Relaxed crystal structures

HfAs2Se2 (P-3m1), relaxed in r2SCAN+D4:
{"group": "P-3m1", "cell": {"a": 3.685, "c": 10.814}, "sites": [["Hf", "1a", 0, 0, 0], ["Se", "2d", "1/3", "2/3", 0.1472], ["As", "2d", "1/3", "2/3", 0.5618]]}

PtHf2Se4S2 (P3m1), relaxed in r2SCAN+D4:
{"group": "P3m1", "cell": {"a": 3.699, "c": 17.933}, "sites": [["Pt", "1a", 0, 0, 0], ["Se", "1b", "1/3", "2/3", 0.0733], ["Se", "1c", "2/3", "1/3", 0.9266], ["Hf", "1a", 0, 0, 0.3341], ["Se", "1c", "2/3", "1/3", 0.2458], ["Se", "1b", "1/3", "2/3", 0.4223], ["Hf", "1a", 0, 0, 0.6762], ["S", "1c", "2/3", "1/3", 0.5977], ["S", "1b", "1/3", "2/3", 0.7547]]}

PtHf2Se4S2 (P-3m1), relaxed in r2SCAN+D4:
{"group": "P-3m1", "cell": {"a": 3.699, "c": 17.919}, "sites": [["Pt", "1a", 0, 0, 0], ["Se", "2d", "1/3", "2/3", 0.0734], ["Se", "2d", "1/3", "2/3", 0.7532], ["Hf", "2c", 0, 0, 0.3363], ["S", "2d", "1/3", "2/3", 0.4135]]}

PtHf2Se4S2 (C2/m), relaxed in r2SCAN+D4:
{"group": "C2/m", "cell": {"a": 6.277, "b": 10.916, "c": 6.319, "beta": 84.93}, "sites": [["Pt", "2a", 0, 0, 0], ["Hf", "4g", 0, 0.3369, 0], ["S", "4i", 0.297, 0, 0.2188], ["Se", "8j", 0.8186, 0.1606, 0.2506]]}
